Relaxed point defects in Sc6Ge7Br14Cl18 (P1)

Each is one defect in a periodic cell, named by the atoms that it adds and removes. Nearby atoms may have rearranged, and its site needn't be the most stable one. Unless it was free, the lattice is the bulk crystal's, which may come from another functional.

Ga in place of one Ge atom (Br28Cl36GaGe13Sc12, charge -1), loosely relaxed in r2SCAN+rVV10:
90
Lattice="5.4983 9.5247 -0.2298 0.59 -0.6455 12.6733 16.3243 -9.4216 1.256" pbc="T T T"
Sc 3.625 0.009 0.206
Sc 9.075 3.191 0.307
Sc 12.727 3.225 0.509
Sc 14.536 0.056 0.709
Sc 14.491 -6.285 1.052
Cl 5.39 7.388 1.182
Sc 18.141 -6.247 1.262
Cl 3.519 4.408 1.329
Cl 1.911 1.22 1.545
Cl 5.412 0.945 1.635
Cl 7.313 4.418 1.569
Cl 3.447 -1.984 1.683
Cl 7.311 -1.974 1.755
Cl 8.862 1.188 1.757
Cl 10.826 4.175 1.801
Cl 10.811 -2.088 1.923
Cl 12.815 1.27 2.042
Cl 8.933 -5.072 2.067
Cl 16.316 0.994 2.142
Cl 14.358 -1.933 2.184
Cl 12.726 -5.054 2.308
Cl 18.222 -1.923 2.269
Cl 19.771 1.238 2.275
Cl 16.236 -5.296 2.546
Br 5.6 2.81 4.701
Br 5.183 7.012 4.723
Br 9.12 5.838 4.814
Br 2.889 -0.01 4.967
Br 10.097 1.377 5
Br 6.55 -1.417 5.208
Br 16.505 2.883 5.182
Br 12.969 4.427 5.185
Br 10.233 -2.52 5.404
Br 13.714 0.14 5.439
Br 14.425 -3.56 5.516
Br 17.276 -1.18 5.65
Br 15.512 -8.228 5.743
Br 18.37 -5.34 5.956
Ge 3.67 2.531 6.306
Ge 6.498 5.343 6.31
Ge 4.152 -1.701 6.557
Ge 7.406 1.205 6.637
Ge 10.528 3.904 6.689
Ge 8.046 -2.957 6.813
Ge 11.17 -0.009 6.821
Ge 14.613 2.546 6.798
Ge 15.091 -1.604 6.994
Ge 11.921 -4.142 7.107
Ge 18.294 1.267 7.076
Ge 16.015 -5.58 7.377
Ga 18.939 -2.865 7.491
Ge 16.563 -9.528 7.602
Br 4.454 4.665 7.866
Br 7.195 7.217 7.908
Br 8.142 3.362 8.024
Br 5.306 0.901 8.08
Br 11.077 5.867 8.243
Br 8.81 -0.308 8.277
Br 11.785 2.188 8.308
Br 16.151 1.06 8.545
Br 9.75 -4.742 8.558
Br 13.385 -5.995 8.668
Br 12.455 -2.231 8.652
Br 19.703 -0.108 8.813
Br 16.342 -3.571 8.935
Br 17.17 -7.173 9.08
Cl 6.177 4.707 11.165
Cl 8.094 7.704 11.194
Cl 4.147 1.34 11.371
Cl 9.673 4.491 11.428
Cl 6.072 -1.567 11.484
Cl 8.03 1.392 11.495
Cl 9.592 -1.841 11.609
Cl 13.469 4.491 11.583
Cl 11.566 1.511 11.769
Cl 11.583 -4.766 11.901
Cl 13.512 -1.777 11.921
Cl 15.06 1.391 11.877
Cl 16.985 -1.516 11.99
Cl 18.934 1.446 12.019
Cl 20.496 -1.79 12.115
Cl 15.086 -4.991 12.166
Cl 18.883 -4.987 12.324
Sc 4.255 5.674 12.409
Cl 16.982 -7.969 12.52
Sc 7.896 5.715 12.67
Sc 7.854 -0.633 12.93
Sc 9.671 -3.799 13.154
Sc 13.314 -3.763 13.4
Sc 18.764 -0.584 13.447

Ga in place of one Ge atom (Br28Cl36GaGe13Sc12, charge +1), loosely relaxed in r2SCAN+rVV10:
90
Lattice="5.4983 9.5247 -0.2298 0.59 -0.6455 12.6733 16.3243 -9.4216 1.256" pbc="T T T"
Sc 9.091 3.165 0.313
Sc 12.735 3.192 0.529
Sc 12.712 -3.147 0.799
Sc 14.542 0.021 0.753
Sc 14.493 -6.316 1.058
Sc 18.136 -6.27 1.232
Cl 5.423 7.369 1.165
Cl 3.501 4.374 1.344
Cl 1.884 1.176 1.488
Cl 3.459 -1.998 1.634
Cl 5.389 0.939 1.616
Cl 7.326 4.41 1.556
Cl 7.286 -1.99 1.766
Cl 8.858 1.173 1.78
Cl 10.833 4.152 1.815
Cl 10.794 -2.125 1.994
Cl 8.923 -5.096 2.102
Cl 12.837 1.25 2.094
Cl 14.362 -1.966 2.25
Cl 16.34 0.967 2.164
Cl 18.24 -1.949 2.296
Cl 19.8 1.196 2.281
Cl 12.736 -5.105 2.355
Cl 16.247 -5.31 2.53
Br 4.666 6.757 4.569
Br 5.628 3.055 4.732
Br 8.964 6.001 4.758
Br 3.114 0.222 4.889
Br 10.178 1.273 5.026
Br 16.511 2.837 5.223
Br 6.602 -1.501 5.256
Br 13.06 4.418 5.292
Br 10.252 -2.519 5.536
Br 13.828 -0.144 5.55
Br 15.45 -7.305 5.717
Br 17.426 -1.343 5.747
Br 14.733 -3.795 5.78
Br 18.14 -5.065 6.042
Ge 3.775 2.442 6.35
Ge 6.297 5.416 6.254
Ge 4.162 -1.671 6.516
Ge 7.497 1.295 6.584
Ge 10.517 3.948 6.622
Ge 8.006 -2.956 6.905
Ge 14.697 2.566 6.913
Ge 11.15 0.042 6.958
Ge 18.344 1.275 6.98
Ge 11.895 -4.115 7.086
Ge 15.087 -1.63 7.198
Ge 16.616 -9.451 7.441
Ga 15.944 -5.582 7.361
Ge 18.9 -2.89 7.398
Br 6.928 7.771 7.649
Br 8.073 3.485 7.91
Br 4.357 4.908 7.878
Br 5.311 1.061 8.022
Br 10.932 5.918 8.183
Br 8.753 -0.173 8.299
Br 11.697 2.333 8.314
Br 13.679 -6.049 8.608
Br 9.891 -4.833 8.634
Br 19.848 -0.232 8.632
Br 16.354 1.063 8.598
Br 12.585 -2.309 8.687
Br 17.152 -7.377 8.902
Br 16.479 -3.884 9.003
Cl 8.119 7.649 11.111
Cl 6.172 4.664 11.16
Cl 4.146 1.326 11.334
Cl 9.697 4.451 11.41
Cl 6.095 -1.579 11.458
Cl 8.036 1.374 11.507
Cl 9.604 -1.863 11.636
Cl 13.488 4.459 11.597
Cl 11.581 1.472 11.782
Cl 15.069 1.345 11.904
Cl 11.588 -4.795 11.956
Cl 13.49 -1.801 11.993
Cl 16.981 -1.567 12.018
Cl 18.955 1.397 12.006
Cl 20.503 -1.823 12.122
Cl 15.067 -5 12.203
Cl 18.892 -4.993 12.318
Sc 4.265 5.644 12.422
Cl 16.975 -7.961 12.469
Sc 7.918 5.685 12.628
Sc 4.215 -0.66 12.822
Sc 7.855 -0.648 12.944
Sc 9.663 -3.819 13.193
Sc 18.776 -0.62 13.455

Ga in place of one Ge atom (Br28Cl36GaGe13Sc12, atomic moments summing to 0.8 μB), relaxed in r2SCAN+rVV10:
90
Lattice="5.4983 9.5247 -0.2298 0.59 -0.6455 12.6733 16.3243 -9.4216 1.256" pbc="T T T"
Sc 9.087 3.165 0.319
Sc 12.733 3.195 0.542
Sc 12.717 -3.142 0.788
Sc 14.54 0.031 0.765
Sc 14.491 -6.318 1.048
Cl 5.414 7.375 1.138
Sc 18.135 -6.274 1.227
Cl 3.518 4.371 1.308
Cl 1.89 1.177 1.489
Cl 7.316 4.411 1.545
Cl 3.455 -2.005 1.631
Cl 5.389 0.936 1.615
Cl 7.292 -1.989 1.771
Cl 8.853 1.175 1.787
Cl 10.825 4.155 1.821
Cl 10.8 -2.123 1.988
Cl 8.925 -5.092 2.106
Cl 12.828 1.253 2.099
Cl 14.36 -1.964 2.244
Cl 16.342 0.967 2.173
Cl 12.737 -5.101 2.339
Cl 18.242 -1.952 2.275
Cl 19.803 1.194 2.259
Cl 16.246 -5.323 2.528
Br 4.818 6.793 4.577
Br 5.67 3.017 4.696
Br 8.969 5.969 4.78
Br 3.101 0.171 4.853
Br 10.18 1.299 5.029
Br 6.581 -1.472 5.248
Br 16.539 2.837 5.241
Br 13.028 4.444 5.261
Br 10.264 -2.51 5.532
Br 13.77 -0.009 5.546
Br 14.589 -3.732 5.677
Br 17.411 -1.339 5.719
Br 15.409 -7.645 5.753
Br 18.254 -5.056 5.944
Ge 3.761 2.488 6.271
Ge 6.342 5.454 6.275
Ge 4.124 -1.647 6.517
Ge 7.486 1.287 6.609
Ge 10.525 3.95 6.662
Ge 8.023 -2.942 6.882
Ge 11.193 0.023 6.918
Ge 14.679 2.526 6.898
Ge 11.92 -4.16 7.148
Ge 15.119 -1.677 7.136
Ge 18.365 1.331 7.075
Ge 18.877 -2.946 7.334
Ga 15.968 -5.536 7.414
Ge 16.597 -9.394 7.462
Br 7.001 7.614 7.722
Br 4.302 4.857 7.832
Br 5.271 1.074 7.999
Br 8.106 3.446 7.969
Br 10.946 5.923 8.213
Br 8.753 -0.208 8.304
Br 11.739 2.309 8.324
Br 9.835 -4.8 8.64
Br 16.227 0.999 8.583
Br 13.502 -6.054 8.723
Br 12.59 -2.301 8.704
Br 19.845 -0.217 8.671
Br 17.277 -7.417 8.975
Br 16.587 -3.573 8.987
Cl 6.175 4.671 11.136
Cl 8.125 7.654 11.116
Cl 4.144 1.319 11.33
Cl 9.698 4.448 11.415
Cl 6.098 -1.582 11.469
Cl 8.038 1.372 11.512
Cl 9.606 -1.861 11.644
Cl 13.48 4.463 11.613
Cl 11.581 1.472 11.796
Cl 15.069 1.358 11.92
Cl 11.584 -4.789 11.952
Cl 13.49 -1.789 11.997
Cl 16.97 -1.551 12.032
Cl 18.938 1.409 12.005
Cl 20.489 -1.821 12.1
Cl 15.072 -4.997 12.19
Cl 18.88 -5 12.312
Sc 4.262 5.647 12.394
Cl 16.973 -7.97 12.477
Sc 7.911 5.687 12.619
Sc 4.215 -0.661 12.827
Sc 7.856 -0.648 12.949
Sc 9.667 -3.818 13.196
Sc 18.774 -0.613 13.448
